Relaxed structures from a DFT study of the reaction Ga(CH3)3(g) → Ga(CH3)2* + CH3* (dissociative adsorption; Ga(CH3)2 goes to the P atom and CH3 to the In atom) at the two atoms of one dimer (bare In and bare P) on clean InP(001)-2×4 with mixed dimers

They can include metastable forms and reference structures, such as a clean host or a free molecule. Learned potentials proposed many of the starting structures, and made any amorphous part.

A slab (C3GaH33In50P50), relaxed in r2SCAN+rVV10 with the first 56 atoms held:
137
Lattice="16.6476 0 0 0 16.6476 0 0 0 27.5" pbc="T T F"
H 0.994 0 6
H 3.168 0 6
H 7.33 0 6
H 9.317 0 6
H 11.492 0 6
H 15.654 0 6
H 3.168 4.162 6
H 5.155 4.162 6
H 7.33 4.162 6
H 11.492 4.162 6
H 13.479 4.162 6
H 15.654 4.162 6
H 0.994 8.324 6
H 3.168 8.324 6
H 7.33 8.324 6
H 9.317 8.324 6
H 11.492 8.324 6
H 15.654 8.324 6
H 3.168 12.486 6
H 5.155 12.486 6
H 7.33 12.486 6
H 11.492 12.486 6
H 13.479 12.486 6
H 15.654 12.486 6
P 2.081 0 6.929
P 6.243 0 6.929
P 10.405 0 6.929
P 14.567 0 6.929
P 2.081 4.162 6.929
P 6.243 4.162 6.929
P 10.405 4.162 6.929
P 14.567 4.162 6.929
P 2.081 8.324 6.929
P 6.243 8.324 6.929
P 10.405 8.324 6.929
P 14.567 8.324 6.929
P 2.081 12.486 6.929
P 6.243 12.486 6.929
P 10.405 12.486 6.929
P 14.567 12.486 6.929
In 2.081 2.081 8.4
In 6.243 2.081 8.4
In 10.405 2.081 8.4
In 14.567 2.081 8.4
In 2.081 6.243 8.4
In 6.243 6.243 8.4
In 10.405 6.243 8.4
In 14.567 6.243 8.4
In 2.081 10.405 8.4
In 6.243 10.405 8.4
In 10.405 10.405 8.4
In 14.567 10.405 8.4
In 2.081 14.567 8.4
In 6.243 14.567 8.4
In 10.405 14.567 8.4
In 14.567 14.567 8.4
P 4.172 2.063 9.846
P 12.516 2.072 9.842
P 8.343 6.199 9.833
P 12.514 10.392 9.85
P 8.342 14.522 9.834
P 0.023 2.111 9.925
P 8.343 2.148 9.868
P 0.022 6.203 9.943
P 4.171 6.241 9.858
P 12.515 6.257 9.862
P 0.022 10.439 9.926
P 4.173 10.392 9.851
P 8.343 10.472 9.871
P 0.023 14.531 9.944
P 4.172 14.574 9.857
P 12.516 14.585 9.859
In 8.378 8.316 11.24
In 8.375 16.641 11.241
In 4.224 0.005 11.307
In 12.649 0.019 11.304
In 4.211 4.139 11.327
In 12.506 4.15 11.319
In 4.223 8.322 11.3
In 12.629 8.334 11.313
In 4.212 12.477 11.327
In 12.504 12.481 11.317
In 0.055 0.007 11.422
In 8.409 4.201 11.398
In 0.046 8.33 11.41
In 8.409 12.525 11.401
In 0.089 4.144 11.499
In 0.094 12.473 11.499
P 10.498 16.597 12.643
P 6.318 8.232 12.707
P 10.482 8.263 12.672
P 6.316 16.567 12.715
P 6.311 4.195 12.836
P 6.311 12.544 12.836
P 2.184 0.049 12.934
P 14.559 4.096 12.941
P 10.458 4.209 12.878
P 2.171 8.371 12.922
P 14.561 12.437 12.939
P 10.459 12.552 12.879
P 14.63 0.057 12.988
P 2.204 4.091 13.001
P 14.626 8.371 12.987
P 2.206 12.436 13.004
In 13.573 6.239 13.943
In 3.197 6.257 13.935
In 13.562 14.581 13.947
In 3.232 14.591 13.961
In 3.446 2.038 14.134
In 13.337 2.061 14.134
In 6.398 10.343 14.141
In 3.42 10.37 14.101
In 13.374 10.396 14.108
In 6.479 2.009 14.175
In 10.3 1.997 14.165
In 10.386 10.342 14.164
In 6.004 6.253 14.439
In 10.76 6.298 14.431
In 10.745 14.654 14.427
In 6.051 14.592 14.472
In 8.373 7.343 15.501
In 8.4 15.764 15.508
P 8.383 9.91 15.704
P 8.394 1.668 15.843
H 8.714 13.174 16.701
H 5.703 12.039 16.799
H 5.36 10.438 17.48
C 5.904 11.372 17.646
H 10.017 12.571 17.736
C 8.939 12.743 17.681
Ga 7.86 11.086 17.9
H 8.672 13.481 18.445
H 5.478 11.847 18.536
H 7.834 8.812 19.134
H 9.478 9.469 19.114
C 8.423 9.728 19.226
H 8.283 10.106 20.243

A slab (C3GaH33In50P50), relaxed in r2SCAN+rVV10 with the first 56 atoms held:
137
Lattice="16.6476 0 0 0 16.6476 0 0 0 27.5" pbc="T T F"
H 0.994 0 6
H 3.168 0 6
H 7.33 0 6
H 9.317 0 6
H 11.492 0 6
H 15.654 0 6
H 3.168 4.162 6
H 5.155 4.162 6
H 7.33 4.162 6
H 11.492 4.162 6
H 13.479 4.162 6
H 15.654 4.162 6
H 0.994 8.324 6
H 3.168 8.324 6
H 7.33 8.324 6
H 9.317 8.324 6
H 11.492 8.324 6
H 15.654 8.324 6
H 3.168 12.486 6
H 5.155 12.486 6
H 7.33 12.486 6
H 11.492 12.486 6
H 13.479 12.486 6
H 15.654 12.486 6
P 2.081 0 6.929
P 6.243 0 6.929
P 10.405 0 6.929
P 14.567 0 6.929
P 2.081 4.162 6.929
P 6.243 4.162 6.929
P 10.405 4.162 6.929
P 14.567 4.162 6.929
P 2.081 8.324 6.929
P 6.243 8.324 6.929
P 10.405 8.324 6.929
P 14.567 8.324 6.929
P 2.081 12.486 6.929
P 6.243 12.486 6.929
P 10.405 12.486 6.929
P 14.567 12.486 6.929
In 2.081 2.081 8.4
In 6.243 2.081 8.4
In 10.405 2.081 8.4
In 14.567 2.081 8.4
In 2.081 6.243 8.4
In 6.243 6.243 8.4
In 10.405 6.243 8.4
In 14.567 6.243 8.4
In 2.081 10.405 8.4
In 6.243 10.405 8.4
In 10.405 10.405 8.4
In 14.567 10.405 8.4
In 2.081 14.567 8.4
In 6.243 14.567 8.4
In 10.405 14.567 8.4
In 14.567 14.567 8.4
P 4.171 2.067 9.844
P 12.515 2.063 9.844
P 8.342 6.201 9.833
P 8.342 14.521 9.834
P 0.022 2.111 9.925
P 8.343 2.148 9.868
P 0.024 6.204 9.944
P 4.172 6.247 9.859
P 12.517 6.252 9.86
P 0.022 10.439 9.926
P 4.173 10.393 9.851
P 12.514 10.392 9.851
P 8.344 10.473 9.872
P 0.023 14.531 9.945
P 4.171 14.575 9.858
P 12.516 14.582 9.858
In 8.377 8.319 11.242
In 8.376 16.641 11.24
In 4.22 0.008 11.304
In 12.64 0.011 11.311
In 4.209 4.142 11.324
In 12.508 4.143 11.315
In 4.229 8.326 11.303
In 12.637 8.33 11.308
In 4.213 12.477 11.327
In 12.503 12.481 11.32
In 0.047 0.007 11.422
In 8.411 4.203 11.395
In 0.048 8.331 11.411
In 8.41 12.526 11.404
In 0.09 4.144 11.497
In 0.088 12.473 11.499
P 6.32 8.246 12.716
P 10.488 8.249 12.659
P 6.314 16.574 12.708
P 10.49 16.582 12.656
P 6.31 4.201 12.829
P 6.311 12.547 12.839
P 2.179 0.055 12.931
P 14.561 4.09 12.938
P 10.46 4.204 12.873
P 2.176 8.374 12.925
P 14.559 12.435 12.942
P 10.459 12.551 12.884
P 14.625 0.051 12.991
P 2.204 4.094 13
P 14.631 8.372 12.986
P 2.204 12.438 13.002
In 13.582 6.237 13.931
In 3.203 6.258 13.933
In 3.225 14.597 13.953
In 13.56 14.575 13.959
In 3.444 2.042 14.133
In 13.338 2.058 14.137
In 10.383 10.329 14.146
In 3.409 10.376 14.108
In 13.368 10.392 14.111
In 6.476 2.017 14.167
In 10.301 1.995 14.16
In 6.39 10.355 14.159
In 6.011 6.254 14.436
In 10.772 6.291 14.427
In 6.039 14.601 14.465
In 10.744 14.64 14.455
In 8.386 7.33 15.496
In 8.385 15.775 15.499
P 8.389 9.891 15.691
P 8.389 1.673 15.832
H 10.138 12.689 16.596
H 6.788 12.754 16.88
H 11.079 11.505 17.519
C 10.203 12.159 17.552
H 5.963 11.474 17.783
C 6.825 12.146 17.79
Ga 8.532 11.13 17.892
H 10.379 12.911 18.327
H 6.71 12.825 18.641
H 9.497 8.973 18.944
H 7.737 9.006 19.145
C 8.643 9.617 19.169
H 8.767 9.979 20.193

A slab (C3GaH33In50P50), relaxed in r2SCAN+rVV10 with the first 56 atoms held:
137
Lattice="16.6476 0 0 0 16.6476 0 0 0 27.5" pbc="T T F"
H 0.994 0 6
H 3.168 0 6
H 7.33 0 6
H 9.317 0 6
H 11.492 0 6
H 15.654 0 6
H 3.168 4.162 6
H 5.155 4.162 6
H 7.33 4.162 6
H 11.492 4.162 6
H 13.479 4.162 6
H 15.654 4.162 6
H 0.994 8.324 6
H 3.168 8.324 6
H 7.33 8.324 6
H 9.317 8.324 6
H 11.492 8.324 6
H 15.654 8.324 6
H 3.168 12.486 6
H 5.155 12.486 6
H 7.33 12.486 6
H 11.492 12.486 6
H 13.479 12.486 6
H 15.654 12.486 6
P 2.081 0 6.929
P 6.243 0 6.929
P 10.405 0 6.929
P 14.567 0 6.929
P 2.081 4.162 6.929
P 6.243 4.162 6.929
P 10.405 4.162 6.929
P 14.567 4.162 6.929
P 2.081 8.324 6.929
P 6.243 8.324 6.929
P 10.405 8.324 6.929
P 14.567 8.324 6.929
P 2.081 12.486 6.929
P 6.243 12.486 6.929
P 10.405 12.486 6.929
P 14.567 12.486 6.929
In 2.081 2.081 8.4
In 6.243 2.081 8.4
In 10.405 2.081 8.4
In 14.567 2.081 8.4
In 2.081 6.243 8.4
In 6.243 6.243 8.4
In 10.405 6.243 8.4
In 14.567 6.243 8.4
In 2.081 10.405 8.4
In 6.243 10.405 8.4
In 10.405 10.405 8.4
In 14.567 10.405 8.4
In 2.081 14.567 8.4
In 6.243 14.567 8.4
In 10.405 14.567 8.4
In 14.567 14.567 8.4
P 4.173 2.071 9.848
P 12.513 2.066 9.848
P 8.342 6.199 9.834
P 8.342 14.525 9.832
P 0.023 2.113 9.927
P 8.344 2.147 9.872
P 0.023 6.204 9.944
P 4.171 6.245 9.856
P 12.516 6.251 9.857
P 0.022 10.437 9.925
P 4.172 10.392 9.85
P 12.515 10.389 9.85
P 8.344 10.468 9.872
P 0.023 14.532 9.943
P 4.171 14.581 9.854
P 12.517 14.588 9.855
In 8.377 8.314 11.248
In 8.378 16.64 11.246
In 4.223 0.01 11.306
In 12.638 0.012 11.315
In 4.212 4.148 11.331
In 12.506 4.148 11.322
In 4.225 8.322 11.301
In 12.638 8.326 11.307
In 4.208 12.482 11.316
In 12.508 12.485 11.309
In 0.049 0.008 11.422
In 8.41 4.203 11.401
In 0.049 8.33 11.413
In 8.41 12.526 11.395
In 0.09 4.146 11.502
In 0.09 12.473 11.494
P 6.313 8.237 12.712
P 10.492 8.241 12.659
P 6.315 16.572 12.716
P 10.49 16.573 12.669
P 6.313 4.209 12.843
P 6.306 12.551 12.819
P 2.18 0.057 12.931
P 14.559 4.099 12.943
P 10.458 4.21 12.884
P 2.176 8.366 12.926
P 14.562 12.438 12.935
P 10.464 12.554 12.866
P 14.625 0.053 12.992
P 2.207 4.103 13.004
P 14.63 8.363 12.986
P 2.202 12.441 12.996
In 13.565 6.238 13.957
In 3.219 6.26 13.958
In 3.22 14.598 13.955
In 13.564 14.576 13.959
In 3.442 2.048 14.132
In 13.341 2.066 14.134
In 10.408 10.333 14.124
In 3.401 10.374 14.092
In 6.373 10.357 14.132
In 13.381 10.39 14.092
In 6.474 2.018 14.173
In 10.307 1.994 14.166
In 10.745 6.301 14.447
In 6.037 6.267 14.459
In 6.036 14.59 14.459
In 10.746 14.62 14.459
In 8.384 15.763 15.498
In 8.387 7.366 15.578
P 8.391 9.941 15.639
P 8.392 1.658 15.833
H 10.116 12.205 17.926
H 10.989 10.666 17.954
H 6.754 12.206 18.032
H 7.541 7.813 18.108
H 9.34 7.808 18.084
Ga 8.44 10.253 18.134
H 5.887 10.663 18.055
C 10.152 11.216 18.392
C 8.448 8.279 18.52
C 6.738 11.207 18.475
H 6.558 11.322 19.548
H 10.37 11.357 19.455
H 8.459 8.019 19.583
